Relaxed structures from a DFT study of cyclo[C(C(C)(CH3))CHCHC(C)CHCH] adsorbed on Ru(10-11)

They can include metastable forms and reference structures, such as a clean host or a free molecule. Learned potentials proposed many of the starting structures, and made any amorphous part.

A slab (C10H7Ru96), relaxed in rev-vdW-DF2 with the first 48 atoms held:
113
Lattice="12.7002 0 0 -2.2867 12.4927 0 0 0 22.5" pbc="T T F"
Ru -0.196 1.928 6
Ru 6.154 1.928 6
Ru 1.54 4.01 6
Ru 7.89 4.01 6
Ru 3.275 6.092 6
Ru 9.625 6.092 6
Ru -1.339 8.174 6
Ru 5.011 8.174 6
Ru 0.396 10.256 6
Ru 6.746 10.256 6
Ru 2.132 12.338 6
Ru 8.482 12.338 6
Ru 2.401 1.528 6.343
Ru 8.751 1.528 6.343
Ru 4.136 3.61 6.343
Ru 10.486 3.61 6.343
Ru -0.478 5.692 6.343
Ru 5.872 5.692 6.343
Ru 1.257 7.774 6.343
Ru 7.607 7.774 6.343
Ru 2.993 9.856 6.343
Ru 9.343 9.856 6.343
Ru -1.622 11.938 6.343
Ru 4.728 11.938 6.343
Ru 4.419 1.61 8.058
Ru 10.769 1.61 8.058
Ru -0.196 3.692 8.058
Ru 6.154 3.692 8.058
Ru 1.54 5.774 8.058
Ru 7.89 5.774 8.058
Ru 3.275 7.856 8.058
Ru 9.625 7.856 8.058
Ru -1.339 9.939 8.058
Ru 5.011 9.939 8.058
Ru 0.396 12.021 8.058
Ru 6.746 12.021 8.058
Ru 0.665 1.21 8.401
Ru 7.015 1.21 8.401
Ru 2.401 3.292 8.401
Ru 8.751 3.292 8.401
Ru 4.136 5.374 8.401
Ru 10.486 5.374 8.401
Ru -0.478 7.456 8.401
Ru 5.872 7.456 8.401
Ru 1.257 9.539 8.401
Ru 7.607 9.539 8.401
Ru 2.993 11.621 8.401
Ru 9.343 11.621 8.401
Ru 9.019 1.302 10.136
Ru 10.754 3.394 10.133
Ru 6.162 5.464 10.121
Ru 1.522 7.543 10.132
Ru 7.881 7.548 10.148
Ru 3.268 9.625 10.146
Ru 9.622 9.608 10.116
Ru 2.674 1.305 10.151
Ru 4.413 3.386 10.152
Ru -0.211 5.467 10.154
Ru -1.357 11.696 10.155
Ru 5.01 11.709 10.151
Ru 5.256 0.903 10.471
Ru 11.627 0.912 10.476
Ru 0.673 2.982 10.516
Ru 6.997 2.972 10.472
Ru 2.38 5.055 10.487
Ru 8.745 5.062 10.472
Ru 4.126 7.137 10.478
Ru 10.492 7.136 10.481
Ru -0.487 9.242 10.47
Ru 5.867 9.223 10.479
Ru 1.246 11.32 10.468
Ru 7.609 11.313 10.479
Ru 7.31 0.949 12.143
Ru 9.011 3.042 12.124
Ru 10.763 5.154 12.133
Ru -0.19 7.224 12.136
Ru 6.171 7.204 12.137
Ru 1.564 9.306 12.132
Ru 7.914 9.283 12.137
Ru 3.309 11.359 12.132
Ru 0.983 0.962 12.169
Ru 4.472 5.115 12.211
Ru 9.64 11.355 12.221
Ru 2.692 3.043 12.293
Ru 3.602 0.544 12.428
Ru 5.312 2.631 12.428
Ru 7.017 4.748 12.417
Ru 8.739 6.83 12.427
Ru 2.45 6.892 12.429
Ru 4.13 8.913 12.418
Ru 10.476 8.909 12.417
Ru -0.451 10.936 12.429
Ru 5.859 10.979 12.427
Ru 9.832 0.497 12.479
Ru 11.59 2.651 12.488
Ru 0.665 4.758 12.66
C 2.773 4.987 13.33
C 11.66 0.51 13.376
C 12.38 1.427 14.216
C 1.149 1.306 14.3
C 1.919 2.547 14.379
C 1.902 5.051 14.465
C 1.169 3.796 14.603
C 11.687 2.632 14.658
H 1.542 0.408 14.79
C -0.238 3.822 14.823
H 2.871 2.497 14.921
H 10.675 2.561 15.058
H 2.241 7.11 15.054
H -0.714 4.721 15.218
C 1.832 6.172 15.463
H 0.801 6.366 15.792
H 2.431 5.903 16.352

A slab (C10H7Ru96), relaxed in rev-vdW-DF2 with the first 48 atoms held:
113
Lattice="12.7002 0 0 -2.2867 12.4927 0 0 0 22.5" pbc="T T F"
Ru -0.196 1.928 6
Ru 6.154 1.928 6
Ru 1.54 4.01 6
Ru 7.89 4.01 6
Ru 3.275 6.092 6
Ru 9.625 6.092 6
Ru -1.339 8.174 6
Ru 5.011 8.174 6
Ru 0.396 10.256 6
Ru 6.746 10.256 6
Ru 2.132 12.338 6
Ru 8.482 12.338 6
Ru 2.401 1.528 6.343
Ru 8.751 1.528 6.343
Ru 4.136 3.61 6.343
Ru 10.486 3.61 6.343
Ru -0.478 5.692 6.343
Ru 5.872 5.692 6.343
Ru 1.257 7.774 6.343
Ru 7.607 7.774 6.343
Ru 2.993 9.856 6.343
Ru 9.343 9.856 6.343
Ru -1.622 11.938 6.343
Ru 4.728 11.938 6.343
Ru 4.419 1.61 8.058
Ru 10.769 1.61 8.058
Ru -0.196 3.692 8.058
Ru 6.154 3.692 8.058
Ru 1.54 5.774 8.058
Ru 7.89 5.774 8.058
Ru 3.275 7.856 8.058
Ru 9.625 7.856 8.058
Ru -1.339 9.939 8.058
Ru 5.011 9.939 8.058
Ru 0.396 12.021 8.058
Ru 6.746 12.021 8.058
Ru 0.665 1.21 8.401
Ru 7.015 1.21 8.401
Ru 2.401 3.292 8.401
Ru 8.751 3.292 8.401
Ru 4.136 5.374 8.401
Ru 10.486 5.374 8.401
Ru -0.478 7.456 8.401
Ru 5.872 7.456 8.401
Ru 1.257 9.539 8.401
Ru 7.607 9.539 8.401
Ru 2.993 11.621 8.401
Ru 9.343 11.621 8.401
Ru 4.415 3.369 10.12
Ru 6.146 5.449 10.136
Ru 1.53 7.548 10.13
Ru 7.878 7.555 10.1
Ru 3.258 9.621 10.148
Ru 9.615 9.635 10.145
Ru 4.99 11.718 10.148
Ru 2.671 1.298 10.153
Ru 9.024 1.305 10.16
Ru 10.761 3.382 10.153
Ru -0.197 5.472 10.172
Ru -1.346 11.705 10.155
Ru 5.27 0.899 10.483
Ru 11.621 0.903 10.485
Ru 0.653 2.99 10.477
Ru 7.003 2.994 10.482
Ru 2.389 5.077 10.486
Ru 8.746 5.066 10.474
Ru 4.135 7.144 10.46
Ru 10.482 7.152 10.461
Ru -0.493 9.209 10.501
Ru 5.856 9.227 10.477
Ru 1.244 11.307 10.483
Ru 7.599 11.315 10.482
Ru 0.966 0.95 12.144
Ru 7.305 0.966 12.15
Ru 2.694 3.048 12.135
Ru 9.061 3.037 12.147
Ru 1.557 9.282 12.149
Ru 7.899 9.349 12.117
Ru 3.292 11.354 12.147
Ru 9.66 11.369 12.141
Ru 4.379 5.131 12.158
Ru 10.76 5.138 12.212
Ru -0.171 7.182 12.245
Ru 6.167 7.224 12.161
Ru 3.535 0.59 12.428
Ru 9.88 0.586 12.433
Ru 5.233 2.645 12.404
Ru 11.633 2.653 12.43
Ru 0.676 4.702 12.445
Ru 8.771 6.853 12.414
Ru -0.47 10.996 12.43
Ru 5.852 11.011 12.415
Ru 7.006 4.654 12.533
Ru 2.419 6.808 12.532
Ru 4.121 8.906 12.485
Ru 10.546 8.923 12.479
C 4.48 6.885 13.398
C 10.736 6.993 13.399
C 5.72 6.673 14.195
C 6.641 7.786 14.312
C 10.143 6.111 14.377
C 8.078 7.575 14.444
C 6.281 5.333 14.5
C 8.644 6.249 14.484
H 6.249 8.782 14.534
C 7.702 5.132 14.618
H 8.687 8.417 14.782
H 5.602 4.593 14.931
H 8.059 4.206 15.076
H -0.737 5.289 15.195
C 10.89 5.324 15.426
H 10.519 4.292 15.514
H 10.751 5.816 16.407

A slab (C10H7Ru96), relaxed in rev-vdW-DF2 with the first 48 atoms held:
113
Lattice="12.7002 0 0 -2.2867 12.4927 0 0 0 22.5" pbc="T T F"
Ru -0.196 1.928 6
Ru 6.154 1.928 6
Ru 1.54 4.01 6
Ru 7.89 4.01 6
Ru 3.275 6.092 6
Ru 9.625 6.092 6
Ru -1.339 8.174 6
Ru 5.011 8.174 6
Ru 0.396 10.256 6
Ru 6.746 10.256 6
Ru 2.132 12.338 6
Ru 8.482 12.338 6
Ru 2.401 1.528 6.343
Ru 8.751 1.528 6.343
Ru 4.136 3.61 6.343
Ru 10.486 3.61 6.343
Ru -0.478 5.692 6.343
Ru 5.872 5.692 6.343
Ru 1.257 7.774 6.343
Ru 7.607 7.774 6.343
Ru 2.993 9.856 6.343
Ru 9.343 9.856 6.343
Ru -1.622 11.938 6.343
Ru 4.728 11.938 6.343
Ru 4.419 1.61 8.058
Ru 10.769 1.61 8.058
Ru -0.196 3.692 8.058
Ru 6.154 3.692 8.058
Ru 1.54 5.774 8.058
Ru 7.89 5.774 8.058
Ru 3.275 7.856 8.058
Ru 9.625 7.856 8.058
Ru -1.339 9.939 8.058
Ru 5.011 9.939 8.058
Ru 0.396 12.021 8.058
Ru 6.746 12.021 8.058
Ru 0.665 1.21 8.401
Ru 7.015 1.21 8.401
Ru 2.401 3.292 8.401
Ru 8.751 3.292 8.401
Ru 4.136 5.374 8.401
Ru 10.486 5.374 8.401
Ru -0.478 7.456 8.401
Ru 5.872 7.456 8.401
Ru 1.257 9.539 8.401
Ru 7.607 9.539 8.401
Ru 2.993 11.621 8.401
Ru 9.343 11.621 8.401
Ru 9.027 1.31 10.133
Ru 4.415 3.377 10.142
Ru 10.75 3.387 10.139
Ru -0.213 5.475 10.123
Ru 6.137 5.456 10.149
Ru 7.882 7.525 10.124
Ru 9.612 9.6 10.14
Ru -1.334 11.718 10.15
Ru 2.677 1.308 10.159
Ru 1.532 7.549 10.151
Ru 3.263 9.633 10.154
Ru 5.005 11.718 10.153
Ru 5.257 0.905 10.474
Ru 11.629 0.903 10.505
Ru 0.651 2.97 10.479
Ru 7.015 2.967 10.48
Ru 2.39 5.058 10.478
Ru 8.741 5.054 10.481
Ru 4.13 7.148 10.482
Ru 10.468 7.135 10.458
Ru -0.502 9.239 10.482
Ru 5.864 9.234 10.478
Ru 1.246 11.31 10.482
Ru 7.597 11.31 10.493
Ru 7.35 0.958 12.145
Ru 9.049 3.038 12.132
Ru 4.435 5.115 12.146
Ru 10.777 5.148 12.125
Ru -0.179 7.231 12.137
Ru 6.165 7.198 12.135
Ru 1.568 9.287 12.141
Ru 3.295 11.377 12.144
Ru 9.657 11.354 12.114
Ru 0.973 0.97 12.226
Ru 2.677 3.051 12.241
Ru 7.857 9.229 12.2
Ru 3.598 0.568 12.428
Ru 5.267 2.653 12.422
Ru 6.992 4.731 12.422
Ru 0.732 4.853 12.434
Ru 2.409 6.849 12.426
Ru 8.718 6.753 12.418
Ru 4.14 8.922 12.433
Ru 5.832 10.988 12.423
Ru 11.687 2.67 12.529
Ru 10.48 8.829 12.475
Ru -0.416 10.957 12.457
Ru 9.9 0.555 12.605
C 0.882 3.087 13.408
C 9.123 9.878 13.579
C 9.327 11.152 14.223
C -1.995 11.63 14.21
C 0.585 0.54 14.327
C 12.169 1.487 14.458
C -0.101 2.877 14.465
H -1.214 10.886 14.505
C 8.244 12.092 14.554
C 10.818 0.992 14.691
H 1.507 0.818 14.848
H 7.338 11.678 15.005
H 10.098 1.646 15.187
H -0.286 4.907 15.172
C -0.494 3.882 15.509
H 11.134 3.811 15.747
H 0.075 3.697 16.438

A slab (C10H7Ru96), relaxed in rev-vdW-DF2 with the first 48 atoms held:
113
Lattice="12.7002 0 0 -2.2867 12.4927 0 0 0 22.5" pbc="T T F"
Ru -0.196 1.928 6
Ru 6.154 1.928 6
Ru 1.54 4.01 6
Ru 7.89 4.01 6
Ru 3.275 6.092 6
Ru 9.625 6.092 6
Ru -1.339 8.174 6
Ru 5.011 8.174 6
Ru 0.396 10.256 6
Ru 6.746 10.256 6
Ru 2.132 12.338 6
Ru 8.482 12.338 6
Ru 2.401 1.528 6.343
Ru 8.751 1.528 6.343
Ru 4.136 3.61 6.343
Ru 10.486 3.61 6.343
Ru -0.478 5.692 6.343
Ru 5.872 5.692 6.343
Ru 1.257 7.774 6.343
Ru 7.607 7.774 6.343
Ru 2.993 9.856 6.343
Ru 9.343 9.856 6.343
Ru -1.622 11.938 6.343
Ru 4.728 11.938 6.343
Ru 4.419 1.61 8.058
Ru 10.769 1.61 8.058
Ru -0.196 3.692 8.058
Ru 6.154 3.692 8.058
Ru 1.54 5.774 8.058
Ru 7.89 5.774 8.058
Ru 3.275 7.856 8.058
Ru 9.625 7.856 8.058
Ru -1.339 9.939 8.058
Ru 5.011 9.939 8.058
Ru 0.396 12.021 8.058
Ru 6.746 12.021 8.058
Ru 0.665 1.21 8.401
Ru 7.015 1.21 8.401
Ru 2.401 3.292 8.401
Ru 8.751 3.292 8.401
Ru 4.136 5.374 8.401
Ru 10.486 5.374 8.401
Ru -0.478 7.456 8.401
Ru 5.872 7.456 8.401
Ru 1.257 9.539 8.401
Ru 7.607 9.539 8.401
Ru 2.993 11.621 8.401
Ru 9.343 11.621 8.401
Ru 2.656 1.309 10.118
Ru 9.042 1.298 10.118
Ru 4.407 3.387 10.132
Ru 10.757 3.38 10.148
Ru -0.206 5.454 10.126
Ru 1.53 7.547 10.146
Ru 9.614 9.635 10.132
Ru -1.365 11.721 10.128
Ru 6.148 5.457 10.152
Ru 7.886 7.546 10.151
Ru 3.247 9.628 10.172
Ru 5.013 11.721 10.16
Ru 5.262 0.884 10.47
Ru 11.627 0.893 10.477
Ru 0.657 2.98 10.468
Ru 7.003 2.973 10.48
Ru 2.398 5.071 10.467
Ru 8.746 5.061 10.479
Ru 10.476 7.146 10.473
Ru 4.118 7.166 10.473
Ru 5.845 9.229 10.48
Ru -0.472 9.253 10.491
Ru 1.229 11.303 10.54
Ru 7.59 11.309 10.478
Ru 0.942 0.979 12.128
Ru 9.059 3.04 12.136
Ru 2.698 3.064 12.125
Ru 4.447 5.134 12.142
Ru 10.787 5.122 12.132
Ru 6.188 7.193 12.132
Ru 7.902 9.277 12.14
Ru 9.646 11.37 12.138
Ru 7.314 0.987 12.218
Ru -0.203 7.17 12.151
Ru 3.353 11.356 12.19
Ru 9.887 0.59 12.415
Ru 11.616 2.665 12.428
Ru 0.651 4.722 12.409
Ru 7.02 4.752 12.428
Ru 2.41 6.745 12.419
Ru 8.742 6.823 12.426
Ru 1.554 9.233 12.381
Ru 5.957 10.995 12.435
Ru 3.549 0.593 12.453
Ru 5.324 2.743 12.483
Ru 4.185 8.827 12.464
Ru 10.423 8.851 12.478
Ru -0.48 10.983 12.562
C 5.615 0.978 13.391
C -0.478 8.981 13.375
C 2.73 12.436 14.189
C 0.549 8.764 14.346
C 3.495 11.19 14.343
C 3.593 0.004 14.523
C 1.336 9.993 14.478
C 2.768 9.958 14.508
C 0.572 11.243 14.54
H 4.523 11.273 14.716
H 3.283 9.063 14.882
H 0.059 6.766 15.018
H 3.215 0.872 15.069
H -0.335 11.198 15.158
C 0.692 7.616 15.307
H 1.734 7.263 15.378
H 0.39 7.959 16.314
